Relaxed crystal structures

SrCN2 (R-3m), relaxed in r2SCAN:
{"group": "R-3m", "cell": {"a": 3.973, "c": 15.095}, "sites": [["Sr", "3a", 0, 0, 0], ["C", "3b", 0, 0, 0.5], ["N", "6c", 0, 0, 0.4185]]}

LiLa(CN2)2 (P21/m), relaxed in r2SCAN:
{"group": "P2_1/m", "cell": {"a": 5.428, "b": 3.783, "c": 10.151, "beta": 101.09}, "sites": [["Li", "2e", 0.0952, 0.25, 0.3549], ["La", "2e", 0.5189, 0.25, 0.8062], ["C", "2e", 0.7201, 0.25, 0.4727], ["C", "2e", 0.9253, 0.25, 0.11], ["N", "2e", 0.1494, 0.25, 0.1597], ["N", "2e", 0.6982, 0.25, 0.066], ["N", "2e", 0.7061, 0.25, 0.3493], ["N", "2e", 0.7461, 0.25, 0.5945]]}

Na2CN2 (I4/mmm), relaxed in r2SCAN:
{"group": "I4/mmm", "cell": {"a": 4.416, "c": 8.84}, "sites": [["Na", "4d", 0, 0.5, 0.25], ["C", "2a", 0, 0, 0], ["N", "4e", 0, 0, 0.1396]]}

Rb2Pt(CN)4 (Imma), relaxed in r2SCAN:
{"group": "Imma", "cell": {"a": 7.435, "b": 11.167, "c": 11.184}, "sites": [["Rb", "4a", 0, 0, 0], ["Rb", "4e", 0, 0.25, 0.7221], ["Pt", "4c", 0.25, 0.25, 0.25], ["C", "8g", 0.25, 0.0727, 0.25], ["C", "8i", 0.2373, 0.25, 0.0733], ["N", "8g", 0.25, 0.5315, 0.25], ["N", "8i", 0.2206, 0.25, 0.9699]]}

Cs2LiIr(CN)6 (Fm-3m), relaxed in r2SCAN:
{"group": "Fm-3m", "cell": {"a": 10.719}, "sites": [["Cs", "8c", 0.25, 0.25, 0.25], ["Li", "4a", 0, 0, 0], ["Ir", "4b", 0.5, 0.5, 0.5], ["C", "24e", 0.3127, 0, 0], ["N", "24e", 0.2043, 0, 0]]}

ZnCN2 (I-42d), relaxed in PBE0:
{"group": "I-42d", "cell": {"a": 8.94, "c": 5.367}, "sites": [["Zn", "8d", 0.0458, 0.25, 0.125], ["C", "8d", 0.5722, 0.25, 0.125], ["N", "16e", 0.0754, 0.6905, 0.4207]]}
